Relaxed structures: P63/mmc Os(10-10) on Cmmm BiTi8O7(010)

6 cells of Os(10-10) on 3 of BiTi8O7(010), with [1-210] along [101]; the film is strained by +3.5% and −3.6% in the plane and +0.1% along its normal. The learned potential PET-MAD placed the film on the substrate, for up to three pairs of terminations. DFT then relaxed up to 6 Å on each side of the interface, with the rest of the substrate held and the rest of the film rigid, and the same atoms of each slab alone.

The interface (Bi6O42Os60Ti48), relaxed in r2SCAN+rVV10:
156
Lattice="3.0122 7.7975 0 -9.0365 0 0 0 0 40.32" pbc="T T F"
O -7.529 2.413 6.671
O -4.517 2.413 6.671
O -1.504 2.413 6.671
O -4.515 5.392 6.672
O -1.502 5.392 6.672
O 1.51 5.392 6.672
Ti -6.021 1.487 7.484
Ti -3.009 1.487 7.484
Ti 0.003 1.487 7.484
Ti -6.02 6.32 7.484
Ti -3.008 6.32 7.484
Ti 0.004 6.32 7.484
O -7.528 0.005 7.579
O -4.516 0.005 7.579
O -1.504 0.005 7.579
Ti -4.516 3.904 7.884
Ti -1.504 3.904 7.884
Ti 1.509 3.904 7.884
Ti -7.53 0.005 9.567
Ti -4.518 0.005 9.567
Ti -1.505 0.005 9.567
O -4.516 3.905 9.917
O -1.503 3.905 9.917
O 1.509 3.905 9.917
Ti -6.02 2.479 10.029
Ti -3.008 2.479 10.029
Ti 0.004 2.479 10.029
Ti -6.019 5.33 10.029
Ti -3.007 5.33 10.029
Ti 0.005 5.33 10.029
O -7.527 1.419 10.931
O -4.514 1.419 10.931
O -1.502 1.419 10.931
O -4.514 6.388 10.932
O -1.501 6.388 10.932
O 1.511 6.388 10.932
O -6.024 0 12.937
O -3.012 0 12.937
O 0 0 12.937
Ti -7.53 1.369 12.937
Ti -4.518 1.369 12.937
Ti -1.506 1.369 12.937
Bi -6.024 3.899 12.937
Bi -3.012 3.899 12.937
Bi 0 3.899 12.937
Ti -4.518 6.428 12.937
Ti -1.506 6.428 12.937
Ti 1.506 6.428 12.937
O -7.53 1.374 14.946
O -4.518 1.374 14.946
O -1.506 1.374 14.946
O -4.518 6.423 14.946
O -1.506 6.423 14.946
O 1.506 6.423 14.946
Ti -6.024 2.465 15.804
Ti -3.012 2.465 15.804
Ti 0 2.465 15.804
Ti -6.024 5.332 15.804
Ti -3.012 5.332 15.804
Ti 0 5.332 15.804
O -4.518 3.899 15.904
O -1.506 3.899 15.904
O 1.506 3.899 15.904
Ti -7.53 0 16.365
Ti -4.518 0 16.365
Ti -1.506 0 16.365
Ti -4.52 3.882 17.912
Ti -1.504 3.914 17.912
Ti 1.506 3.898 17.946
O -4.519 -0.001 18.34
O -1.476 0.003 18.349
O -4.548 7.794 18.349
Ti -3.013 1.446 18.424
Ti -6.031 1.455 18.438
Ti 0.012 1.457 18.421
Ti -6.037 6.339 18.421
Ti 0.007 6.341 18.438
Ti -3.011 6.35 18.424
O -1.489 2.475 19.249
O -4.535 5.321 19.25
O -7.552 2.456 19.292
O -4.514 2.473 19.273
O -1.511 5.323 19.273
O 1.527 5.34 19.292
O -6.035 3.877 20.985
O 0.01 3.917 20.983
Bi -5.964 0.082 21.147
O -3.012 3.897 21.096
Bi -0.059 7.712 21.145
Ti -1.628 2.513 21.312
Ti -4.399 5.276 21.312
Ti -4.599 2.652 21.518
Ti -1.425 5.14 21.522
Ti -7.627 2.613 21.57
Ti 1.6 5.179 21.569
Bi -6.023 7.794 21.581
Os -1.994 0.702 23.512
Os -4.023 7.066 23.51
Os -5.98 1.933 23.569
Os -0.953 3.232 23.601
Os -5.067 4.54 23.602
Os -0.039 5.84 23.574
Os -8.493 1.303 24.341
Os -3.505 2.612 24.331
Os -7.528 3.886 24.261
Os -2.515 5.159 24.334
Os 2.476 6.467 24.343
Os -1.503 7.785 24.394
Os -6.534 0.625 25.934
Os -1.495 1.937 25.878
Os -5.545 3.207 25.897
Os -0.474 4.564 25.898
Os -4.523 5.834 25.879
Os 0.515 7.146 25.935
Os -4.015 1.285 26.677
Os 0.989 2.577 26.674
Os -3.01 3.885 26.686
Os -7.008 5.194 26.674
Os -2.004 6.487 26.677
Os -6.022 7.785 26.676
Os -6.024 1.938 28.25
Os -2.004 0.638 28.259
Os -1 3.239 28.268
Os -5.019 4.532 28.268
Os 0.005 5.833 28.25
Os -4.015 7.133 28.258
Os -8.532 1.286 29.064
Os -3.512 2.586 29.064
Os -7.528 3.885 29.064
Os -2.508 5.185 29.064
Os -6.524 6.484 29.064
Os -1.504 7.784 29.064
Os -6.524 0.637 30.661
Os -1.504 1.936 30.661
Os -5.52 3.236 30.661
Os -0.5 4.535 30.661
Os -4.516 5.835 30.661
Os 0.504 7.135 30.661
Os -4.012 1.288 31.455
Os -8.028 2.587 31.455
Os -3.008 3.887 31.455
Os -7.024 5.186 31.455
Os -2.004 6.486 31.455
Os -6.02 7.785 31.455
Os -2.003 0.642 33.012
Os -6.019 1.942 33.012
Os -0.999 3.241 33.012
Os -5.015 4.541 33.012
Os 0.005 5.84 33.012
Os -4.011 7.14 33.012
Os -8.535 1.291 33.683
Os -3.514 2.59 33.683
Os -7.531 3.89 33.683
Os -2.51 5.19 33.683
Os -6.527 6.489 33.683
Os -1.506 7.789 33.683

The strained slab of P63/mmc Os(10-10) alone (Os60), relaxed in r2SCAN+rVV10:
60
Lattice="3.0122 7.7975 0 -9.0365 0 0 0 0 23.04" pbc="T T F"
Os -2.009 0.628 6.474
Os -6.026 1.927 6.474
Os -1.005 3.227 6.474
Os -5.021 4.527 6.474
Os -0.001 5.826 6.474
Os -4.017 7.126 6.474
Os -8.532 1.281 7.172
Os -3.512 2.581 7.172
Os -7.528 3.88 7.172
Os -2.507 5.18 7.172
Os -6.524 6.479 7.172
Os -1.504 7.779 7.172
Os -6.525 0.629 8.731
Os -1.504 1.929 8.731
Os -5.521 3.228 8.731
Os -0.5 4.528 8.731
Os -4.517 5.828 8.731
Os 0.504 7.127 8.731
Os -4.016 1.278 9.529
Os -8.032 2.578 9.529
Os -3.012 3.878 9.529
Os -7.028 5.177 9.529
Os -2.008 6.477 9.529
Os -6.024 7.776 9.529
Os -2.008 0.629 11.108
Os -6.024 1.929 11.108
Os -1.004 3.228 11.108
Os -5.02 4.528 11.108
Os 0 5.827 11.108
Os -4.016 7.127 11.108
Os -8.534 1.279 11.909
Os -3.514 2.578 11.909
Os -7.53 3.878 11.909
Os -2.51 5.177 11.909
Os -6.526 6.477 11.909
Os -1.506 7.777 11.909
Os -6.526 0.629 13.506
Os -1.506 1.929 13.506
Os -5.522 3.228 13.506
Os -0.502 4.528 13.506
Os -4.518 5.827 13.506
Os 0.502 7.127 13.506
Os -4.014 1.28 14.3
Os -8.031 2.58 14.3
Os -3.01 3.879 14.3
Os -7.027 5.179 14.3
Os -2.006 6.478 14.3
Os -6.023 7.778 14.3
Os -2.005 0.635 15.857
Os -6.022 1.934 15.857
Os -1.001 3.234 15.857
Os -5.018 4.534 15.857
Os 0.003 5.833 15.857
Os -4.013 7.133 15.857
Os -8.537 1.283 16.528
Os -3.517 2.583 16.528
Os -7.533 3.882 16.528
Os -2.513 5.182 16.528
Os -6.529 6.482 16.528
Os -1.509 7.781 16.528
